Relaxed point defects in CaTi3O7 (Pnma)

Each is one defect in a periodic cell, named by the atoms that it adds and removes. Nearby atoms may have rearranged, and its site needn't be the most stable one. Unless it was free, the lattice is the bulk crystal's, which may come from another functional.

One interstitial Ti atom (Ca8O56Ti25, charge +4), loosely relaxed in r2SCAN:
89
Lattice="0 0 -10.7507 10.2818 0 -5.3754 0 -10.5527 -5.3754" pbc="T T T"
O 10.054 -9.91 -20.085
Ti 8.441 -10.357 -19.973
O 7.575 -9.305 -18.565
Ti 8.177 -7.959 -17.249
O 9.855 -7.968 -17.129
O 2.417 -9.219 -16.408
O 7.501 -9.314 -15.992
O 7.491 -6.564 -15.944
O 7.868 -4.034 -15.845
Ca 0.845 -7.906 -15.084
Ti 3.246 -10.239 -14.964
Ti 3.329 -5.439 -14.976
O 4.868 -9.858 -14.846
O 4.939 -5.872 -14.774
O 10.022 -5.916 -14.829
O 9.986 -10.099 -14.702
Ti 8.341 -10.399 -14.616
Ti 8.293 -5.492 -14.617
O 5.521 -2.608 -14.589
Ti 7.213 -2.613 -14.587
Ca 5.923 -7.921 -14.385
O 2.76 -3.948 -13.732
O 2.416 -6.512 -13.588
O 2.386 -9.206 -13.549
O 7.834 -4.04 -13.294
O 7.926 -1.32 -13.31
O 7.604 -9.288 -13.176
O 7.561 -6.529 -13.166
Ca 4.32 -2.48 -12.608
Ti 1.94 -5.044 -12.388
O 4.678 -7.792 -12.28
Ti 2.992 -7.852 -12.244
O 5.421 -0.63 -12.028
Ti 8.25 -7.937 -11.874
Ti 7.068 -5.064 -11.858
O 0.367 -4.62 -11.905
Ti 7.044 -0.227 -11.935
O 9.936 -7.904 -11.827
Ca 9.512 -2.627 -11.816
O 5.424 -4.399 -11.621
O 2.355 -9.229 -10.984
O 2.144 -6.427 -10.963
O 2.822 -3.989 -10.896
O 2.794 -1.224 -10.898
O 7.561 -9.273 -10.604
O 7.561 -6.53 -10.643
O 7.96 -4.034 -10.498
O 7.82 -1.352 -10.49
Ti 4.543 -4.419 -9.856
Ca 0.7 -8.149 -9.7
O 0.614 -3.212 -9.667
Ti 3.189 -10.313 -9.576
Ti 1.441 -5.196 -9.643
Ti 2.204 -2.493 -9.618
O 4.814 -9.932 -9.459
O 5.026 -5.93 -9.368
O 10.063 -5.946 -9.24
Ti 8.44 -5.534 -9.193
Ti 7.319 -2.682 -9.186
Ca 5.936 -8.004 -9.11
O 5.541 -2.937 -9.141
O 2.924 -3.99 -8.504
O 2.094 -6.409 -8.275
O 2.739 -1.222 -8.304
O 2.247 -9.236 -8.221
O 7.988 -4.015 -7.93
O 7.873 -1.344 -7.939
O 7.563 -6.563 -7.788
O 4.606 -7.839 -7.163
O 0.525 -4.421 -7.122
Ti 2.935 -7.847 -7.023
Ti 2.108 -4.971 -6.898
Ti 1.865 -0.147 -6.892
Ca 4.371 -2.51 -6.803
O 0.266 -0.65 -6.826
O 5.454 -4.545 -6.702
Ti 7.034 -5.089 -6.551
O 5.455 -0.571 -6.65
Ti 7.08 -0.188 -6.52
Ca 9.457 -2.668 -6.438
O 2.466 -6.463 -5.662
O 2.899 -3.907 -5.506
O 2.744 -1.228 -5.513
O 7.91 -1.301 -5.126
O 0.372 -2.715 -4.364
Ti 2.054 -2.593 -4.268
O 2.635 -1.233 -2.943
Ti 1.829 -0.155 -1.514
O 0.254 -0.701 -1.288

One interstitial Ti atom (Ca8O56Ti25, charge +3, atomic moments summing to 0.9 μB), loosely relaxed in r2SCAN:
89
Lattice="0 0 -10.7507 10.2818 0 -5.3754 0 -10.5527 -5.3754" pbc="T T T"
O 10.034 -9.885 -20.086
Ti 8.425 -10.341 -19.968
O 7.562 -9.296 -18.556
Ti 8.178 -7.945 -17.238
O 9.854 -7.958 -17.123
O 2.403 -9.235 -16.413
O 7.495 -9.308 -15.987
O 7.5 -6.558 -15.946
O 7.863 -4.02 -15.842
Ca 0.862 -7.903 -15.09
Ti 3.232 -10.254 -14.971
Ti 3.324 -5.446 -14.99
O 4.853 -9.851 -14.851
O 4.94 -5.873 -14.792
O 10.025 -5.864 -14.818
O 9.988 -10.029 -14.704
Ti 8.355 -10.377 -14.609
Ti 8.321 -5.475 -14.609
O 5.528 -2.608 -14.566
Ti 7.219 -2.608 -14.578
Ca 5.918 -7.911 -14.389
O 2.768 -3.967 -13.732
O 2.374 -9.222 -13.56
O 2.414 -6.534 -13.615
O 7.845 -4.023 -13.28
O 7.929 -1.306 -13.305
O 7.59 -9.286 -13.172
O 7.561 -6.52 -13.158
Ca 4.302 -2.489 -12.601
Ti 1.947 -5.079 -12.375
Ti 2.999 -7.853 -12.251
O 4.693 -7.796 -12.29
O 0.365 -4.618 -11.968
O 5.429 -0.649 -12.017
Ti 8.233 -7.929 -11.87
Ti 7.076 -5.053 -11.859
Ti 7.047 -0.224 -11.926
O 9.916 -7.905 -11.813
Ca 9.52 -2.626 -11.813
O 5.434 -4.384 -11.621
O 2.366 -9.254 -10.994
O 2.193 -6.486 -11
O 2.837 -3.991 -10.9
O 2.786 -1.237 -10.91
O 7.537 -9.269 -10.603
O 7.552 -6.521 -10.637
O 7.961 -4.024 -10.487
O 7.838 -1.339 -10.482
Ti 4.551 -4.398 -9.853
Ca 0.756 -8.08 -9.703
Ti 1.516 -5.164 -9.657
O 0.536 -3.116 -9.671
Ti 3.191 -10.329 -9.584
Ti 2.168 -2.518 -9.628
O 4.817 -9.938 -9.467
O 5.033 -5.913 -9.373
O 10.053 -5.959 -9.251
Ti 8.438 -5.53 -9.19
Ti 7.333 -2.672 -9.176
Ca 5.92 -7.997 -9.106
O 5.554 -2.923 -9.135
O 2.915 -3.999 -8.492
O 2.113 -6.479 -8.256
O 2.728 -1.235 -8.312
O 2.262 -9.261 -8.227
O 7.991 -4.008 -7.924
O 7.891 -1.331 -7.935
O 7.563 -6.556 -7.786
O 4.62 -7.84 -7.167
Ti 2.941 -7.846 -7.035
O 0.471 -4.458 -7.01
Ti 2.063 -5.016 -6.919
Ti 1.867 -0.156 -6.9
Ca 4.332 -2.537 -6.827
O 0.262 -0.645 -6.823
O 5.461 -4.542 -6.704
O 5.457 -0.613 -6.658
Ti 7.041 -5.083 -6.54
Ti 7.073 -0.194 -6.52
Ca 9.475 -2.671 -6.412
O 2.465 -6.491 -5.652
O 2.888 -3.93 -5.518
O 2.744 -1.249 -5.52
O 7.905 -1.289 -5.119
O 0.373 -2.707 -4.356
Ti 2.059 -2.619 -4.273
O 2.639 -1.251 -2.951
Ti 1.832 -0.165 -1.521
O 0.248 -0.696 -1.312

O in place of one Ca atom (Ca7O57Ti24, charge +2), loosely relaxed in r2SCAN:
88
Lattice="0 0 -10.7507 10.2818 0 -5.3754 0 -10.5527 -5.3754" pbc="T T T"
Ti 8.527 -10.32 -19.97
O 7.705 -9.264 -18.625
Ti 8.184 -7.883 -17.204
O 9.837 -7.862 -16.962
O 2.517 -9.379 -16.476
O 7.441 -9.261 -16.017
O 7.458 -6.526 -15.98
O 7.826 -3.963 -15.889
Ti 3.207 -10.424 -15.071
Ti 3.242 -5.53 -14.997
O 9.94 -9.964 -14.766
O 4.864 -5.93 -14.841
O 9.992 -5.804 -14.817
O 0.096 -9.963 -14.746
O 4.748 -9.862 -14.708
Ti 8.323 -10.342 -14.618
Ti 8.37 -5.438 -14.618
Ti 7.255 -2.603 -14.558
Ca 5.917 -7.908 -14.436
O 5.575 -2.605 -14.449
O 0.754 -8.824 -14.234
O 2.049 -9.299 -13.69
O 2.687 -4.045 -13.65
O 2.423 -6.547 -13.513
O 7.953 -3.951 -13.281
O 7.962 -1.211 -13.344
O 7.531 -9.258 -13.171
O 7.569 -6.528 -13.171
O 0.067 -4.849 -12.585
O 4.653 -7.982 -12.375
O 9.979 -7.925 -12.42
Ca 4.357 -2.659 -12.396
Ti 2.977 -7.928 -12.263
Ti 1.917 -5.162 -12.326
Ti 8.368 -7.893 -11.985
O 5.512 -4.613 -11.979
O 5.431 -0.641 -12.032
Ti 7.129 -5.051 -11.901
Ti 7.042 -0.187 -11.941
Ca 9.462 -2.683 -11.707
O 2.356 -9.352 -11.084
O 2.376 -6.581 -11.006
O 2.68 -4.09 -10.94
O 2.806 -1.376 -10.938
O 7.743 -9.255 -10.584
O 7.868 -6.5 -10.575
O 7.797 -1.275 -10.511
O 7.859 -3.981 -10.407
O 0.371 -2.692 -9.864
Ti 2.051 -2.688 -9.67
Ti 3.253 -10.34 -9.628
O 4.853 -9.823 -9.569
Ti 3.22 -5.529 -9.559
O 4.84 -5.985 -9.508
Ca 0.694 -7.919 -9.45
Ti 7.122 -2.584 -9.19
Ca 5.997 -7.918 -9.12
Ti 8.389 -5.384 -9.123
O 5.435 -2.598 -9.138
O 10.176 -5.302 -8.58
O 2.628 -1.273 -8.359
O 2.365 -9.301 -8.256
O 2.67 -4.022 -8.335
O 2.349 -6.58 -8.203
O 7.789 -3.971 -7.916
O 7.882 -1.273 -7.924
O 7.574 -6.488 -7.82
O 4.773 -7.936 -7.071
Ca 4.268 -2.626 -7.033
Ti 3.08 -7.946 -6.933
Ti 1.876 -5.11 -6.872
Ti 1.811 -0.312 -6.873
O 0.19 -0.727 -6.805
O 0.252 -4.694 -6.64
O 5.332 -4.611 -6.641
O 5.482 -0.725 -6.585
Ti 6.939 -5.054 -6.499
Ca 9.419 -2.607 -6.505
Ti 7.068 -0.182 -6.52
O 2.514 -6.553 -5.674
O 2.754 -4.011 -5.494
O 2.737 -1.326 -5.538
O 7.966 -1.208 -5.085
O 0.393 -2.614 -4.282
Ti 2.082 -2.66 -4.238
O 2.784 -1.299 -2.984
Ti 1.918 -0.243 -1.59
O 0.304 -0.706 -1.443

O in place of one Ca atom (Ca7O57Ti24, charge +4), loosely relaxed in r2SCAN:
88
Lattice="0 0 -10.7507 10.2818 0 -5.3754 0 -10.5527 -5.3754" pbc="T T T"
Ti 8.522 -10.36 -19.953
O 7.726 -9.284 -18.623
Ti 8.215 -7.895 -17.203
O 9.873 -7.869 -16.97
O 2.533 -9.366 -16.498
O 7.478 -9.274 -16.004
O 7.484 -6.542 -15.977
O 7.799 -3.976 -15.885
Ti 3.221 -10.416 -15.087
Ti 3.254 -5.521 -15.006
O 0.159 -9.98 -14.776
O 4.905 -5.886 -14.848
O 10.011 -5.78 -14.811
O 9.983 -10.016 -14.745
O 4.761 -9.855 -14.701
Ti 8.337 -10.362 -14.603
Ti 8.378 -5.439 -14.612
Ti 7.214 -2.628 -14.552
Ca 5.947 -7.902 -14.425
O 5.532 -2.618 -14.446
O 0.74 -8.865 -14.217
O 2.045 -9.278 -13.702
O 2.677 -4.043 -13.66
O 2.457 -6.542 -13.523
O 7.911 -3.969 -13.266
O 7.926 -1.23 -13.337
O 7.556 -9.27 -13.155
O 7.591 -6.538 -13.161
O 0.059 -4.849 -12.573
O 4.685 -7.962 -12.352
O 10.009 -7.92 -12.434
Ca 4.339 -2.662 -12.386
Ti 3.007 -7.911 -12.254
Ti 1.914 -5.159 -12.335
Ti 8.403 -7.897 -11.983
O 5.461 -4.678 -11.962
O 5.407 -0.622 -12.008
Ti 7.112 -5.083 -11.889
Ti 7.033 -0.19 -11.926
Ca 9.44 -2.673 -11.725
O 2.392 -9.364 -11.102
O 2.406 -6.567 -11.007
O 2.776 -1.355 -10.955
O 2.648 -4.075 -10.942
O 7.774 -9.279 -10.569
O 7.868 -6.511 -10.573
O 7.788 -1.277 -10.495
O 7.831 -3.995 -10.407
O 0.342 -2.638 -9.849
Ti 2.025 -2.663 -9.673
Ti 3.258 -10.359 -9.641
O 4.895 -9.87 -9.572
Ti 3.229 -5.497 -9.571
Ca 0.696 -7.911 -9.453
O 4.883 -5.927 -9.514
Ca 6.038 -7.911 -9.169
Ti 7.104 -2.596 -9.183
Ti 8.389 -5.381 -9.116
O 5.417 -2.595 -9.122
O 10.184 -5.283 -8.57
O 2.631 -1.251 -8.368
O 2.391 -9.299 -8.28
O 2.655 -4.008 -8.345
O 2.374 -6.564 -8.223
O 7.767 -3.983 -7.906
O 7.842 -1.273 -7.903
O 7.591 -6.501 -7.814
O 4.799 -7.935 -7.127
Ti 3.101 -7.931 -6.96
Ca 4.263 -2.632 -7.023
Ti 1.877 -5.102 -6.885
O 0.164 -0.691 -6.865
Ti 1.807 -0.319 -6.877
O 0.245 -4.688 -6.649
O 5.301 -4.663 -6.638
Ti 6.929 -5.084 -6.492
Ca 9.397 -2.613 -6.493
O 5.432 -0.663 -6.549
Ti 7.059 -0.169 -6.5
O 2.548 -6.544 -5.692
O 2.739 -4.011 -5.495
O 2.709 -1.335 -5.535
O 7.93 -1.218 -5.07
O 0.361 -2.627 -4.287
Ti 2.054 -2.667 -4.235
O 2.749 -1.29 -2.987
Ti 1.904 -0.22 -1.599
O 0.258 -0.649 -1.422

O in place of one Ca atom (Ca7O57Ti24, charge -2), loosely relaxed in r2SCAN:
88
Lattice="0 0 -10.7507 10.2818 0 -5.3754 0 -10.5527 -5.3754" pbc="T T T"
O 10.22 -10.273 -20.094
Ti 8.582 -10.395 -19.975
O 7.68 -9.319 -18.535
Ti 8.196 -7.945 -17.212
O 9.855 -7.914 -16.966
O 2.435 -9.289 -16.409
O 7.485 -9.312 -15.962
O 7.456 -6.565 -16
O 7.854 -4.005 -15.908
Ti 3.113 -10.266 -14.915
Ti 3.265 -5.513 -14.924
O 4.742 -9.834 -14.828
O 4.885 -5.972 -14.801
O 9.968 -5.85 -14.773
O 10.003 -9.977 -14.733
Ti 8.387 -10.375 -14.581
Ti 8.343 -5.49 -14.622
Ti 7.249 -2.629 -14.575
O 5.559 -2.597 -14.475
Ca 5.953 -7.956 -14.369
O 2.763 -3.968 -13.67
O 2.346 -9.291 -13.456
O 2.427 -6.488 -13.494
O 7.908 -4.003 -13.329
O 7.981 -1.326 -13.3
O 7.578 -6.555 -13.163
O 7.618 -9.278 -13.146
O 9.99 -7.885 -12.52
O 4.672 -7.926 -12.352
Ca 4.308 -2.58 -12.378
Ti 2.977 -7.906 -12.275
Ti 1.932 -5.05 -12.251
O 0.301 -4.612 -12.286
O 5.378 -4.535 -12.03
O 5.498 -0.677 -12.028
Ti 6.977 -5.06 -11.947
Ti 7.118 -0.239 -11.926
Ti 8.452 -7.852 -11.846
Ca 9.476 -2.679 -11.797
O 2.351 -6.534 -10.952
O 2.343 -9.268 -10.933
O 2.802 -3.985 -10.86
O 2.756 -1.272 -10.856
O 7.255 -6.501 -10.675
O 7.742 -9.276 -10.615
O 7.888 -4.056 -10.524
O 7.899 -1.321 -10.487
O 9.403 -7.28 -9.834
O 10.09 -5.968 -9.769
O 0.42 -2.731 -9.725
Ti 3.212 -10.31 -9.558
Ti 3.23 -5.508 -9.563
Ti 2.103 -2.633 -9.599
O 4.835 -9.858 -9.497
Ca 0.727 -7.901 -9.468
O 4.822 -6.033 -9.447
Ti 8.342 -5.651 -9.343
Ti 7.288 -2.688 -9.181
Ca 6 -7.978 -9.111
O 5.602 -2.651 -9.069
O 2.802 -3.99 -8.301
O 2.681 -1.275 -8.271
O 2.339 -9.264 -8.175
O 2.345 -6.538 -8.173
O 7.965 -4.097 -7.995
O 7.964 -1.326 -7.912
O 7.56 -6.588 -7.817
O 4.737 -7.948 -7.049
Ca 4.351 -2.574 -7
Ti 3.047 -7.909 -6.883
Ti 1.977 -5.042 -6.876
O 0.367 -4.549 -6.836
Ti 1.855 -0.198 -6.842
O 5.454 -4.564 -6.676
O 0.253 -0.7 -6.691
Ti 7.049 -5.086 -6.577
O 5.535 -0.653 -6.615
Ti 7.152 -0.189 -6.51
Ca 9.497 -2.678 -6.413
O 2.557 -6.487 -5.652
O 2.844 -3.96 -5.482
O 2.807 -1.255 -5.483
O 7.941 -1.302 -5.114
O 0.438 -2.703 -4.338
Ti 2.128 -2.639 -4.232
O 2.73 -1.253 -2.913
Ti 1.879 -0.19 -1.493
O 0.275 -0.708 -1.428

O in place of one Ca atom (Ca7O57Ti24, charge +3, atomic moments summing to 0.9 μB), loosely relaxed in r2SCAN:
88
Lattice="0 0 -10.7507 10.2818 0 -5.3754 0 -10.5527 -5.3754" pbc="T T T"
Ti 8.437 -10.366 -19.984
O 7.701 -9.281 -18.64
Ti 8.196 -7.887 -17.215
O 9.861 -7.884 -17.014
O 2.506 -9.38 -16.461
O 7.458 -9.264 -16.023
O 7.483 -6.537 -15.988
O 7.816 -3.969 -15.903
Ti 3.249 -10.448 -15.101
Ti 3.264 -5.524 -14.987
O 9.974 -9.986 -14.77
O 0.183 -9.949 -14.752
O 4.887 -5.918 -14.836
O 10.021 -5.794 -14.843
O 4.747 -9.823 -14.681
Ti 8.349 -10.35 -14.625
Ti 8.396 -5.434 -14.634
Ti 7.208 -2.641 -14.569
O 5.529 -2.63 -14.459
Ca 5.944 -7.884 -14.436
O 0.739 -8.886 -14.219
O 2.03 -9.251 -13.712
O 2.68 -4.046 -13.636
O 2.463 -6.549 -13.491
O 7.896 -1.216 -13.367
O 7.945 -3.952 -13.295
O 7.548 -9.262 -13.178
O 7.602 -6.525 -13.185
O 0.068 -4.846 -12.587
O 9.997 -7.923 -12.391
Ca 4.349 -2.667 -12.387
O 4.721 -7.933 -12.322
Ti 1.912 -5.164 -12.318
Ti 3.045 -7.889 -12.224
Ti 8.377 -7.887 -11.995
O 5.507 -4.619 -11.984
O 5.408 -0.636 -11.998
Ti 7.123 -5.057 -11.908
Ti 7.022 -0.186 -11.924
Ca 9.464 -2.674 -11.717
O 2.405 -9.369 -11.122
O 2.398 -6.582 -10.981
O 2.798 -1.38 -10.95
O 2.653 -4.084 -10.928
O 7.747 -9.28 -10.578
O 7.852 -6.514 -10.58
O 7.802 -1.276 -10.521
O 7.864 -3.985 -10.425
O 0.354 -2.642 -9.857
Ti 2.036 -2.682 -9.669
Ti 3.261 -10.352 -9.613
O 4.86 -9.843 -9.551
Ca 0.708 -7.918 -9.467
O 4.842 -5.955 -9.489
Ti 3.22 -5.508 -9.538
O 5.432 -2.598 -9.15
Ti 7.12 -2.599 -9.205
Ca 5.973 -7.898 -9.128
Ti 8.395 -5.39 -9.133
O 10.18 -5.322 -8.575
O 2.641 -1.244 -8.366
O 2.375 -9.298 -8.253
O 2.644 -4.003 -8.32
O 2.349 -6.575 -8.191
O 7.783 -3.98 -7.926
O 7.873 -1.279 -7.934
O 7.576 -6.506 -7.826
O 4.768 -7.933 -7.063
Ca 4.28 -2.646 -7.032
Ti 3.079 -7.931 -6.924
Ti 1.864 -5.109 -6.853
O 0.188 -0.692 -6.907
Ti 1.841 -0.341 -6.859
O 0.238 -4.698 -6.628
O 5.328 -4.627 -6.646
O 5.457 -0.71 -6.607
Ti 7.045 -0.184 -6.553
Ti 6.935 -5.073 -6.512
Ca 9.406 -2.6 -6.516
O 2.523 -6.551 -5.656
O 2.745 -4.009 -5.477
O 2.721 -1.346 -5.528
O 7.905 -1.221 -5.089
O 0.374 -2.614 -4.264
Ti 2.064 -2.672 -4.213
O 2.757 -1.297 -2.968
Ti 1.899 -0.227 -1.584
O 0.266 -0.64 -1.367

O in place of one Ca atom (Ca7O57Ti24, charge +1, atomic moments summing to 0.8 μB), loosely relaxed in r2SCAN:
88
Lattice="0 0 -10.7507 10.2818 0 -5.3754 0 -10.5527 -5.3754" pbc="T T T"
Ti 8.403 -10.292 -19.995
O 10.037 -9.172 -19.913
O 7.573 -9.236 -18.599
Ti 8.166 -7.884 -17.226
O 9.825 -7.888 -17.015
O 2.543 -9.358 -16.403
O 7.438 -9.241 -16.017
O 7.468 -6.509 -16
O 7.841 -3.956 -15.904
O 0.06 -10.402 -14.969
Ti 3.263 -5.516 -14.973
Ti 3.266 -10.361 -14.94
O 4.889 -5.92 -14.851
O 9.939 -9.957 -14.772
O 4.889 -9.921 -14.827
O 10.012 -5.825 -14.83
Ti 8.317 -10.325 -14.64
Ti 8.393 -5.432 -14.643
Ti 7.232 -2.602 -14.574
O 5.554 -2.642 -14.451
Ca 5.914 -7.908 -14.436
O 2.694 -4.037 -13.644
O 2.476 -9.349 -13.489
O 2.516 -6.538 -13.475
O 7.905 -1.184 -13.365
O 7.984 -3.933 -13.309
O 7.529 -9.25 -13.192
O 7.592 -6.507 -13.192
O 0.086 -4.834 -12.569
O 9.964 -7.939 -12.382
Ca 4.332 -2.678 -12.361
Ti 3.076 -7.993 -12.261
O 4.771 -7.955 -12.305
Ti 1.935 -5.189 -12.305
O 5.394 -0.667 -12.07
Ti 8.343 -7.884 -11.996
O 5.56 -4.584 -11.971
Ti 7.176 -5.026 -11.914
Ti 6.985 -0.163 -11.949
Ca 9.509 -2.59 -11.746
O 2.348 -6.584 -10.99
O 2.387 -9.304 -10.946
O 2.695 -4.084 -10.931
O 2.806 -1.352 -10.877
O 7.638 -9.251 -10.617
O 7.885 -6.483 -10.591
O 7.793 -1.257 -10.54
O 7.916 -3.961 -10.429
O 0.378 -2.692 -9.855
Ti 3.268 -10.348 -9.563
Ti 3.185 -5.537 -9.553
Ti 2.065 -2.666 -9.65
O 4.884 -9.861 -9.509
Ca 0.744 -7.945 -9.506
O 4.812 -5.973 -9.511
O 5.458 -2.63 -9.15
Ti 7.142 -2.579 -9.218
Ca 5.949 -7.896 -9.124
Ti 8.429 -5.37 -9.136
O 10.207 -5.294 -8.565
O 2.664 -4.037 -8.324
O 2.672 -1.33 -8.315
O 2.382 -9.303 -8.182
O 2.328 -6.587 -8.174
O 7.824 -3.955 -7.935
O 7.869 -1.26 -7.948
O 7.584 -6.471 -7.843
O 4.762 -7.906 -7.041
Ca 4.259 -2.638 -7.029
Ti 3.07 -7.94 -6.878
Ti 1.875 -5.103 -6.854
O 0.263 -0.638 -6.896
Ti 1.908 -0.228 -6.878
O 5.359 -4.595 -6.653
O 0.253 -4.656 -6.637
O 5.427 -0.699 -6.643
Ti 7.016 -0.175 -6.555
Ti 6.965 -5.041 -6.523
Ca 9.421 -2.561 -6.49
O 2.501 -6.529 -5.64
O 2.765 -3.993 -5.484
O 2.781 -1.296 -5.494
O 7.872 -1.221 -5.128
O 0.41 -2.585 -4.3
Ti 2.101 -2.636 -4.223
O 2.775 -1.302 -2.925
Ti 1.951 -0.23 -1.507
O 0.316 -0.67 -1.415

O in place of one Ca atom (Ca7O57Ti24, charge -1, atomic moments summing to 0.9 μB), loosely relaxed in r2SCAN:
88
Lattice="0 0 -10.7507 10.2818 0 -5.3754 0 -10.5527 -5.3754" pbc="T T T"
O 10.149 -10.152 -20.141
Ti 8.525 -10.389 -20.025
O 7.65 -9.304 -18.588
Ti 8.198 -7.96 -17.243
O 9.855 -7.922 -16.997
O 2.455 -9.313 -16.409
O 7.476 -9.321 -16.019
O 7.432 -6.587 -16.036
O 7.834 -4.03 -15.913
Ti 3.124 -10.301 -14.921
Ti 3.234 -5.513 -14.923
O 4.759 -9.899 -14.842
O 4.858 -5.951 -14.829
O 9.977 -9.955 -14.747
O 9.931 -5.914 -14.743
Ti 8.368 -10.393 -14.645
Ti 8.313 -5.515 -14.643
Ti 7.237 -2.645 -14.584
Ca 5.876 -7.964 -14.479
O 5.553 -2.631 -14.465
O 2.741 -3.976 -13.655
O 2.374 -9.308 -13.459
O 2.425 -6.498 -13.476
O 7.922 -4.028 -13.326
O 7.966 -1.327 -13.333
O 7.519 -9.322 -13.242
O 7.476 -6.575 -13.212
O 4.693 -7.932 -12.373
O 9.893 -7.93 -12.366
Ca 4.312 -2.622 -12.365
Ti 2.998 -7.921 -12.277
Ti 1.929 -5.066 -12.232
O 0.285 -4.642 -12.243
O 5.47 -0.687 -12.064
Ti 8.262 -7.96 -12.012
O 5.464 -4.566 -11.993
Ti 7.085 -0.241 -11.974
Ti 7.057 -5.083 -11.944
Ca 9.497 -2.664 -11.815
O 2.354 -9.275 -10.931
O 2.366 -6.548 -10.937
O 2.745 -1.302 -10.855
O 2.812 -4.008 -10.849
O 7.646 -9.297 -10.677
O 7.63 -6.556 -10.637
O 7.907 -4.057 -10.493
O 7.867 -1.331 -10.533
O 0.393 -2.726 -9.713
Ti 3.227 -10.322 -9.556
Ti 3.249 -5.521 -9.555
Ti 2.081 -2.649 -9.596
O 4.849 -9.863 -9.5
Ca 0.759 -7.921 -9.506
O 4.859 -6.029 -9.493
O 10.033 -6.702 -9.307
Ti 8.422 -5.533 -9.255
Ti 7.239 -2.664 -9.21
Ca 5.997 -7.974 -9.117
O 5.556 -2.666 -9.103
O 2.753 -4.016 -8.291
O 2.66 -1.299 -8.274
O 2.345 -9.274 -8.175
O 2.355 -6.56 -8.17
O 7.935 -4.07 -7.988
O 7.936 -1.332 -7.954
O 7.606 -6.565 -7.861
O 4.753 -7.935 -7.026
Ca 4.3 -2.617 -7.007
Ti 3.057 -7.926 -6.876
Ti 1.938 -5.08 -6.863
Ti 1.861 -0.203 -6.844
O 0.307 -4.641 -6.741
O 5.429 -4.592 -6.69
O 0.249 -0.682 -6.728
Ti 7.023 -5.098 -6.572
O 5.481 -0.709 -6.631
Ti 7.091 -0.24 -6.552
Ca 9.493 -2.677 -6.417
O 2.516 -6.511 -5.642
O 2.802 -3.977 -5.48
O 2.798 -1.267 -5.481
O 7.902 -1.324 -5.15
O 0.423 -2.657 -4.34
Ti 2.114 -2.636 -4.224
O 0.091 -5.412 -4.077
O 2.745 -1.265 -2.914
Ti 1.886 -0.212 -1.498
O 0.281 -0.728 -1.448

O in place of one Ti atom (Ca8O57Ti23, charge -2, atomic moments summing to 1.7 μB), loosely relaxed in r2SCAN:
88
Lattice="0 0 -10.7507 10.2818 0 -5.3754 0 -10.5527 -5.3754" pbc="T T T"
O 9.954 -9.81 -20.076
Ti 8.357 -10.306 -19.985
O 7.495 -9.276 -18.57
O 10.184 -4.88 -17.423
Ti 8.132 -7.92 -17.256
O 9.815 -7.928 -17.161
O 2.411 -9.252 -16.383
O 7.452 -9.277 -16.006
O 7.483 -6.544 -15.995
O 7.906 -3.993 -15.894
Ti 3.242 -10.33 -14.956
Ca 0.896 -7.895 -15.043
O 4.856 -9.842 -14.872
O 4.897 -5.853 -14.851
Ti 3.238 -5.467 -14.86
O 9.993 -5.983 -14.752
O 9.965 -9.811 -14.735
Ti 8.368 -10.307 -14.623
Ti 8.397 -5.487 -14.619
Ti 7.288 -2.625 -14.573
Ca 5.888 -7.851 -14.454
O 5.612 -2.611 -14.478
O 2.816 -3.926 -13.805
O 2.527 -6.756 -13.707
O 2.35 -9.341 -13.558
O 7.985 -3.982 -13.323
O 7.958 -1.259 -13.313
O 7.545 -9.263 -13.196
O 7.586 -6.541 -13.198
O 4.827 -7.943 -12.375
Ca 4.229 -2.734 -12.411
Ti 3.114 -7.843 -12.302
O 1.091 -5.11 -12.172
O 5.513 -4.582 -12.047
O 5.446 -0.779 -12.032
Ti 8.186 -7.907 -11.878
Ti 7.107 -5.046 -11.932
Ti 7.027 -0.238 -11.93
O 9.865 -7.921 -11.755
Ca 9.526 -2.662 -11.721
O 2.388 -9.343 -11.024
O 2.639 -6.747 -10.853
O 2.791 -1.233 -10.902
O 3.011 -3.905 -10.756
O 7.467 -9.259 -10.628
O 7.504 -6.55 -10.625
O 7.895 -3.993 -10.485
O 7.893 -1.266 -10.502
O 0.447 -2.742 -9.931
Ca 0.905 -7.898 -9.744
Ti 3.282 -5.456 -9.658
Ti 2.149 -2.684 -9.671
Ti 3.23 -10.346 -9.6
O 4.845 -9.866 -9.491
O 4.923 -5.839 -9.418
O 9.965 -5.984 -9.272
Ca 5.879 -7.868 -9.154
Ti 8.36 -5.5 -9.229
Ti 7.276 -2.626 -9.176
O 5.601 -2.615 -9.052
O 2.661 -3.999 -8.283
O 2.795 -1.297 -8.339
O 2.358 -9.254 -8.205
O 2.341 -6.54 -8.183
O 7.969 -3.992 -7.917
O 7.954 -1.251 -7.931
O 7.518 -6.543 -7.814
O 4.734 -7.883 -7.049
Ca 4.271 -2.666 -7.016
Ti 3.036 -7.861 -6.942
Ti 1.861 -5.079 -6.893
Ti 1.953 -0.253 -6.907
O 0.219 -4.659 -6.764
O 0.34 -0.759 -6.817
O 5.452 -0.721 -6.659
O 5.451 -4.556 -6.644
Ti 7.037 -0.192 -6.554
Ti 7.042 -5.054 -6.54
Ca 9.477 -2.528 -6.46
O 2.407 -6.534 -5.639
O 2.729 -3.992 -5.556
O 2.844 -1.305 -5.507
O 7.901 -1.247 -5.141
O 0.371 -2.691 -4.234
Ti 2.096 -2.681 -4.241
O 2.714 -1.245 -2.949
Ti 1.92 -0.178 -1.527
O 0.288 -0.605 -1.432
